Relaxed structures: Si0.09375Ge0.90625/Si0.5625Ge0.4375 on Si0.25Ge0.75(001)

Each layer is strained to the substrate's lattice, and an alloy is one quasirandom cell.

A superlattice of the two layers (Ge61Si35), relaxed in r2SCAN:
96
Lattice="7.9139 0 0 0 7.9139 0 0 0 33.3442" pbc="T T T"
Si 0.023 0.003 0.703
Ge 3.931 0.027 0.721
Ge 3.966 3.931 0.675
Ge 7.904 3.955 0.657
Si 1.948 0.006 2.079
Ge 5.965 0.026 2.1
Ge 5.94 3.931 2.114
Ge 1.973 3.952 2.079
Ge 1.968 1.952 3.484
Si 5.943 1.975 3.504
Ge 5.938 5.939 3.507
Ge 1.973 5.963 3.473
Ge 3.98 1.973 4.888
Ge 7.888 1.977 4.903
Ge 0.005 5.938 4.92
Ge 3.949 5.942 4.914
Ge 3.959 0.006 6.336
Ge 7.91 0.004 6.339
Ge -0.001 3.954 6.335
Ge 3.956 3.952 6.333
Ge 1.978 0.005 7.759
Ge 5.934 0 7.764
Ge 1.974 3.953 7.764
Ge 5.939 3.958 7.77
Ge 1.973 1.977 9.19
Ge 5.94 1.972 9.195
Ge 1.974 5.938 9.19
Ge 5.94 5.943 9.196
Ge 0.003 1.95 10.631
Ge 3.953 1.976 10.607
Ge 3.958 5.938 10.614
Ge 7.913 5.964 10.637
Si 0.019 0.005 12.04
Ge 3.934 0.004 12.04
Ge 3.961 3.953 12.033
Ge 7.909 3.952 12.034
Si 1.951 0.001 13.399
Ge 5.962 0.029 13.429
Ge 1.978 3.958 13.45
Ge 5.935 3.928 13.472
Ge 1.975 1.933 14.82
Ge 5.94 5.95 14.846
Ge 1.971 5.982 14.824
Si 5.937 1.964 14.853
Ge 3.975 1.936 16.241
Ge 7.894 1.942 16.24
Ge 0.001 5.97 16.269
Ge 3.953 5.977 16.257
Ge 0.023 3.948 17.645
Ge 3.934 3.955 17.64
Si 3.964 0.001 17.668
Si 7.907 0.007 17.662
Si 5.939 0.004 19.001
Si 1.977 3.97 19.027
Si 1.975 7.898 18.972
Ge 5.937 3.949 19.058
Si 1.955 5.95 20.332
Si 5.936 1.931 20.395
Ge 1.98 1.961 20.366
Si 5.959 5.979 20.361
Si 3.975 1.938 21.731
Si 7.898 1.941 21.727
Si 0.003 5.974 21.691
Ge 3.954 5.973 21.702
Ge 7.906 3.966 23.043
Si 3.938 0.02 23.102
Ge 3.968 3.932 23.077
Si 0.023 7.906 23.071
Si 1.973 7.896 24.423
Ge 5.945 0.002 24.452
Ge 1.971 3.977 24.478
Ge 5.947 3.953 24.511
Ge 1.949 1.932 25.838
Si 1.979 5.981 25.808
Si 5.937 5.952 25.837
Si 5.966 1.96 25.867
Ge 3.977 1.942 27.23
Si 7.897 1.938 27.224
Ge 0.004 5.976 27.19
Ge 3.955 5.976 27.195
Si 7.908 0.019 28.6
Ge 0.023 3.935 28.566
Ge 3.935 3.969 28.609
Si 3.964 7.905 28.63
Si 1.97 7.895 29.923
Si 5.945 0.001 29.951
Si 1.963 3.977 29.971
Ge 5.953 3.956 30.004
Si 5.941 1.934 31.336
Ge 1.973 1.965 31.306
Si 1.941 5.95 31.286
Si 5.973 5.98 31.317
Ge 3.953 5.953 32.633
Si 7.897 1.938 32.679
Si 3.975 1.962 32.655
Si 0.004 5.977 32.669
